Relaxed structures from a DFT study of Sc(CH3NCH2)(N(CH3)2)2 adsorbed on Sc/Si-terminated ScSi(010) (axes c < a < b)

They can include metastable forms and reference structures, such as a clean host or a free molecule. Learned potentials proposed many of the starting structures, and made any amorphous part.

A slab (C6H17N3Sc45Si44), relaxed in rev-vdW-DF2 with the first 44 atoms held:
115
Lattice="13.552 0 0 -4.034 11.804 0 0 0 25" pbc="T T F"
Sc 0.741 0.536 6
Sc 8.998 1.61 6
Sc 3.703 2.683 6
Sc 11.96 3.756 6
Sc 6.666 4.829 6
Sc 1.371 5.902 6
Sc 9.628 6.975 6
Sc 4.334 8.048 6
Sc -0.961 9.121 6
Sc 7.296 10.194 6
Sc 2.001 11.267 6
Si 3.388 0 6.562
Si 11.645 1.073 6.562
Si 6.35 2.146 6.562
Si 1.056 3.219 6.562
Si 9.313 4.292 6.562
Si 4.018 5.365 6.562
Si -1.276 6.439 6.562
Si 6.981 7.512 6.562
Si 1.686 8.585 6.562
Si 9.943 9.658 6.562
Si 4.649 10.731 6.562
Si 10.164 0 8.182
Si 4.869 1.073 8.182
Si -0.425 2.146 8.182
Si 7.832 3.219 8.182
Si 2.537 4.292 8.182
Si 10.794 5.365 8.182
Si 5.5 6.439 8.182
Si 0.205 7.512 8.182
Si 8.462 8.585 8.182
Si 3.167 9.658 8.182
Si -2.127 10.731 8.182
Sc 7.517 0.536 8.744
Sc 2.222 1.61 8.744
Sc 10.479 2.683 8.744
Sc 5.184 3.756 8.744
Sc -0.11 4.829 8.744
Sc 8.147 5.902 8.744
Sc 2.852 6.975 8.744
Sc -2.442 8.048 8.744
Sc 5.815 9.121 8.744
Sc 0.52 10.194 8.744
Sc 8.777 11.267 8.744
Sc 4.867 1.071 10.946
Sc -0.429 2.15 10.933
Sc 7.84 3.219 10.942
Sc 2.551 4.301 10.937
Sc 10.796 5.36 10.937
Sc 5.504 6.433 10.94
Sc 0.208 7.511 10.931
Sc 8.463 8.582 10.945
Sc 3.166 9.659 10.941
Sc -2.13 10.733 10.949
Sc 6.114 11.795 10.941
Si 7.509 0.536 11.501
Si 2.231 1.629 11.483
Si 10.485 2.671 11.508
Si 5.189 3.747 11.492
Si -0.106 4.822 11.502
Si 8.152 5.903 11.497
Si 2.857 6.978 11.492
Si -2.444 8.048 11.499
Si 5.818 9.117 11.49
Si 0.518 10.199 11.501
Si 8.753 11.264 11.484
Si 0.713 0.577 13.025
Si 3.721 2.668 13.142
Si 11.966 3.744 13.147
Si 1.378 5.908 13.148
Si -0.942 9.1 13.103
Si 7.295 10.172 13.136
Si 8.995 1.607 13.16
Si 6.67 4.824 13.165
Si 9.633 6.991 13.171
Si 4.338 8.043 13.164
Si 1.984 11.267 13.176
Sc 6.354 2.146 13.573
Sc 9.318 4.303 13.566
Sc 4.027 5.36 13.567
Sc -1.271 6.435 13.562
Sc 6.982 7.504 13.571
Sc 1.69 8.577 13.567
Sc 4.642 10.721 13.57
Sc 11.623 1.029 13.739
Sc 1.094 3.244 13.712
Sc 9.977 9.714 13.718
Sc -0.716 11.766 13.748
Sc 0.643 0.738 15.642
H -2.302 9.325 15.684
C -2.655 10.379 15.841
N -1.558 11.349 15.758
N 1.233 2.859 15.942
N 11.989 0.708 15.969
H 3.25 2.204 16.133
H 11.395 2.752 16.078
H -0.566 3.993 16.065
H 8.02 10.394 16.165
H 3.001 3.915 16.539
H 6.424 11.104 16.496
C 11.263 1.807 16.627
C 2.546 2.902 16.604
C 0.381 3.858 16.608
H 0.885 4.846 16.645
C 7.519 11.263 16.61
H 4.254 0.191 16.73
H 10.175 1.598 16.665
C -0.585 11.246 16.846
H -0.112 10.245 16.869
H -3.097 10.365 16.877
H 11.598 1.97 17.673
H 2.471 2.662 17.687
H 0.141 3.577 17.655
H 7.725 11.273 17.702
H -1.052 11.407 17.841

A slab (C6H17N3Sc45Si44), relaxed in rev-vdW-DF2 with the first 44 atoms held:
115
Lattice="13.552 0 0 -4.034 11.804 0 0 0 25" pbc="T T F"
Sc 0.741 0.536 6
Sc 8.998 1.61 6
Sc 3.703 2.683 6
Sc 11.96 3.756 6
Sc 6.666 4.829 6
Sc 1.371 5.902 6
Sc 9.628 6.975 6
Sc 4.334 8.048 6
Sc -0.961 9.121 6
Sc 7.296 10.194 6
Sc 2.001 11.267 6
Si 3.388 0 6.562
Si 11.645 1.073 6.562
Si 6.35 2.146 6.562
Si 1.056 3.219 6.562
Si 9.313 4.292 6.562
Si 4.018 5.365 6.562
Si -1.276 6.439 6.562
Si 6.981 7.512 6.562
Si 1.686 8.585 6.562
Si 9.943 9.658 6.562
Si 4.649 10.731 6.562
Si 10.164 0 8.182
Si 4.869 1.073 8.182
Si -0.425 2.146 8.182
Si 7.832 3.219 8.182
Si 2.537 4.292 8.182
Si 10.794 5.365 8.182
Si 5.5 6.439 8.182
Si 0.205 7.512 8.182
Si 8.462 8.585 8.182
Si 3.167 9.658 8.182
Si -2.127 10.731 8.182
Sc 7.517 0.536 8.744
Sc 2.222 1.61 8.744
Sc 10.479 2.683 8.744
Sc 5.184 3.756 8.744
Sc -0.11 4.829 8.744
Sc 8.147 5.902 8.744
Sc 2.852 6.975 8.744
Sc -2.442 8.048 8.744
Sc 5.815 9.121 8.744
Sc 0.52 10.194 8.744
Sc 8.777 11.267 8.744
Sc 10.172 0.01 10.944
Sc 4.864 1.07 10.944
Sc -0.429 2.138 10.936
Sc 7.819 3.223 10.939
Sc 2.527 4.284 10.933
Sc 10.779 5.369 10.937
Sc 5.502 6.439 10.94
Sc 0.196 7.506 10.932
Sc 8.477 8.586 10.946
Sc 3.171 9.663 10.938
Sc -2.114 10.731 10.946
Si 7.512 0.531 11.507
Si 2.221 1.613 11.501
Si 10.47 2.688 11.49
Si 5.169 3.766 11.513
Si -0.125 4.821 11.464
Si 8.135 5.905 11.51
Si 2.843 6.971 11.503
Si -2.432 8.048 11.501
Si 5.842 9.139 11.46
Si 0.532 10.18 11.514
Si 8.781 11.263 11.495
Si 4.378 8.085 13.021
Si 1.324 5.872 13.081
Si 7.304 10.193 13.145
Si 0.739 0.535 13.167
Si 8.991 1.625 13.152
Si 3.695 2.709 13.181
Si 11.951 3.755 13.156
Si 6.642 4.825 13.153
Si 9.638 6.968 13.161
Si -0.931 9.11 13.182
Si 1.994 11.244 13.153
Sc 3.387 0.012 13.57
Sc 11.646 1.076 13.563
Sc 6.341 2.139 13.568
Sc 1.041 3.219 13.566
Sc 9.301 4.289 13.568
Sc -1.279 6.428 13.571
Sc 9.96 9.659 13.566
Sc 3.964 5.447 13.731
Sc 7.005 7.498 13.716
Sc 4.651 10.766 13.698
Sc 1.753 8.479 13.766
H 2.543 5.557 15.551
Sc 4.553 8.239 15.64
N 2.411 7.701 15.743
C 3.166 6.451 15.838
N 4.463 10.422 15.946
N 6.562 7.392 15.964
H 7.74 9.168 15.991
H 6.551 10.839 16.015
H 5.845 5.406 16.236
H 2.35 10.537 16.164
H 9.544 0.384 16.548
H 7.586 5.601 16.543
H 7.241 0.234 16.573
C 6.596 6.092 16.65
H 8.597 7.705 16.552
C 7.619 8.229 16.557
C 3.263 10.93 16.627
C 5.626 11.084 16.559
H 0.928 8.866 16.729
H 3.464 6.245 16.901
H 0.732 7.099 16.908
C 1.478 7.916 16.851
H 7.403 8.497 17.613
H 5.767 10.79 17.622
H 6.407 6.203 17.739
H 3.258 10.662 17.706
H 1.991 7.952 17.836
